Relaxed crystal structures

MgMn2NiAs2 (P-4m2), relaxed in r2SCAN:
{"group": "P-4m2", "cell": {"a": 4.131, "c": 6.02}, "sites": [["Mn", "1a", 0, 0, 0], ["Mn", "1b", 0.5, 0.5, 0], ["Mg", "1c", 0.5, 0.5, 0.5], ["Ni", "1d", 0, 0, 0.5], ["As", "2g", 0, 0.5, 0.2491]]}

KBaMn4Cu2As5 (I4mm), relaxed in r2SCAN:
{"group": "I4mm", "cell": {"a": 4.158, "c": 32.406}, "sites": [["As", "2a", 0, 0, 0], ["Mn", "4b", 0, 0.5, 0.0496], ["As", "2a", 0, 0, 0.5925], ["K", "2a", 0, 0, 0.1571], ["As", "2a", 0, 0, 0.7147], ["Cu", "4b", 0, 0.5, 0.2523], ["As", "2a", 0, 0, 0.2925], ["Ba", "2a", 0, 0, 0.8418], ["As", "2a", 0, 0, 0.4077], ["Mn", "4b", 0, 0.5, 0.4518]]}

Ba3Mn4Hg2As4 (I4/mmm), relaxed in r2SCAN:
{"group": "I4/mmm", "cell": {"a": 4.213, "c": 37.774}, "sites": [["Ba", "2a", 0, 0, 0], ["As", "4e", 0, 0, 0.4501], ["Mn", "8g", 0, 0.5, 0.0882], ["As", "4e", 0, 0, 0.1275], ["Ba", "4e", 0, 0, 0.3287], ["Hg", "4d", 0, 0.5, 0.25]]}

Ba3Mn4Cd2As4 (I4/mmm), relaxed in r2SCAN:
{"group": "I4/mmm", "cell": {"a": 4.185, "c": 38.579}, "sites": [["Ba", "2a", 0, 0, 0], ["As", "4e", 0, 0, 0.451], ["Mn", "8g", 0, 0.5, 0.0868], ["As", "4e", 0, 0, 0.1256], ["Ba", "4e", 0, 0, 0.3316], ["Cd", "4d", 0, 0.5, 0.25]]}

BaSr2Mn4Hg2As4 (I4/mmm), relaxed in r2SCAN:
{"group": "I4/mmm", "cell": {"a": 4.16, "c": 36.683}, "sites": [["Ba", "2a", 0, 0, 0], ["As", "4e", 0, 0, 0.4483], ["Mn", "8g", 0, 0.5, 0.0916], ["As", "4e", 0, 0, 0.133], ["Sr", "4e", 0, 0, 0.3268], ["Hg", "4d", 0, 0.5, 0.25]]}

BaSr2Mn4Cd2As4 (I4/mmm), relaxed in r2SCAN:
{"group": "I4/mmm", "cell": {"a": 4.134, "c": 37.418}, "sites": [["Ba", "2a", 0, 0, 0], ["As", "4e", 0, 0, 0.4492], ["Mn", "8g", 0, 0.5, 0.0902], ["As", "4e", 0, 0, 0.1311], ["Sr", "4e", 0, 0, 0.3294], ["Cd", "4d", 0, 0.5, 0.25]]}

Ba3Mn3Hg2As3 (P4/nmm), relaxed in r2SCAN:
{"group": "P4/nmm", "origin": 1, "cell": {"a": 4.222, "c": 33.253}, "sites": [["Hg", "2a", 0, 0, 0], ["Ba", "2c", 0, 0.5, 0.0886], ["As", "2c", 0, 0.5, 0.8613], ["Mn", "4f", 0, 0, 0.1829], ["As", "2c", 0, 0.5, 0.2271], ["Ba", "2c", 0, 0.5, 0.7221], ["Hg", "2c", 0, 0.5, 0.3414], ["Ba", "2c", 0, 0.5, 0.5946], ["As", "2c", 0, 0.5, 0.4559], ["Mn", "2b", 0, 0, 0.5]]}

BaSr2Mn4Hg2As4 (Cmmm), relaxed in r2SCAN:
{"group": "Cmmm", "cell": {"a": 4.145, "b": 37.622, "c": 4.091}, "sites": [["Ba", "2a", 0, 0, 0], ["As", "4j", 0, 0.4494, 0.5], ["Mn", "4j", 0, 0.0897, 0.5], ["Mn", "4i", 0, 0.4097, 0], ["As", "4i", 0, 0.1303, 0], ["Sr", "4j", 0, 0.3273, 0.5], ["Hg", "4i", 0, 0.2241, 0]]}

BaSr2Mn4Hg2As4 (I4/mmm), relaxed in r2SCAN:
{"group": "I4/mmm", "cell": {"a": 4.107, "c": 36.776}, "sites": [["Ba", "2a", 0, 0, 0], ["As", "4e", 0, 0, 0.4482], ["Mn", "8g", 0, 0.5, 0.0921], ["As", "4e", 0, 0, 0.1335], ["Sr", "4e", 0, 0, 0.3243], ["Hg", "4e", 0, 0, 0.2312]]}

Ba3Mn4Hg2As4 (I4/mmm), relaxed in r2SCAN:
{"group": "I4/mmm", "cell": {"a": 4.164, "c": 37.766}, "sites": [["Ba", "2a", 0, 0, 0], ["As", "4e", 0, 0, 0.4499], ["Mn", "8g", 0, 0.5, 0.0888], ["As", "4e", 0, 0, 0.1283], ["Ba", "4e", 0, 0, 0.3258], ["Hg", "4e", 0, 0, 0.2315]]}

Ba3Mn4Hg2As4 (C2/m), relaxed in r2SCAN:
{"group": "C2/m", "cell": {"a": 37.93, "b": 4.168, "c": 4.166, "beta": 95.03}, "sites": [["Ba", "2a", 0, 0, 0], ["As", "4i", 0.5501, 0, 0.5399], ["Mn", "4i", 0.0888, 0, 0.5704], ["Mn", "4i", 0.5888, 0, 0.0706], ["As", "4i", 0.1283, 0, 0.102], ["Ba", "4i", 0.6742, 0, 0.6369], ["Hg", "4i", 0.2314, 0, 0.2012]]}

Ba3Mn4Hg2As4 (P-3m1), relaxed in r2SCAN:
{"group": "P-3m1", "cell": {"a": 4.399, "c": 21.244}, "sites": [["Ba", "1a", 0, 0, 0], ["As", "2d", "1/3", "2/3", 0.1012], ["Mn", "2d", "1/3", "2/3", 0.8624], ["Mn", "2d", "1/3", "2/3", 0.2194], ["As", "2d", "1/3", "2/3", 0.7437], ["Ba", "2c", 0, 0, 0.3542], ["Hg", "2d", "1/3", "2/3", 0.4676]]}
